Relaxed structures from a DFT study of these cases:
- bulk wurtzite AlN; stress-free
- bulk rock-salt HfN; stress-free
- a shorted capacitor of wurtzite AlN (0001) between N-ended HfN(111) electrodes; 8 cation planes thick, rock-salt HfN strained to fit the film, abrupt single-domain model

They can include metastable forms, forms that only their symmetry keeps from distorting, and reference structures, such as a clean host or a free molecule. Many lattices were held, and may come from another functional. Learned potentials proposed many of the starting structures, and made any amorphous part.

A periodic stack of film and electrode (8 Al, 5 Hf and 14 N atoms), relaxed in r2SCAN+rVV10 with its third lattice vector free:
27
Lattice="3.1007 0 0 -1.5503 2.6853 0 0.2154 -0.0888 34.4599" pbc="T T T"
N -1.463 2.651 1.811
Al 1.639 0.86 2.43
N 1.638 0.861 4.311
Al -1.463 2.652 4.922
N -1.459 2.652 6.804
Al 1.642 0.862 7.416
N 1.645 0.865 9.299
Al -1.455 2.655 9.91
N 0.095 -0.027 11.793
Al 1.645 0.868 12.405
N 1.641 0.869 14.288
Al 0.09 -0.026 14.9
N 3.187 -0.026 16.783
Al 1.636 0.869 17.388
N 1.636 0.867 19.261
Hf 0.094 1.762 20.357
N 3.19 -0.028 21.732
Hf 1.641 0.868 23.096
N 0.097 1.765 24.418
Hf 3.201 -0.023 25.748
N 1.658 0.868 27.087
Hf 0.112 1.766 28.449
N 3.205 -0.021 29.771
Hf 1.654 0.877 31.085
N 0.089 1.781 32.326
N 0.324 1.657 33.836
Al -1.224 2.551 34.378
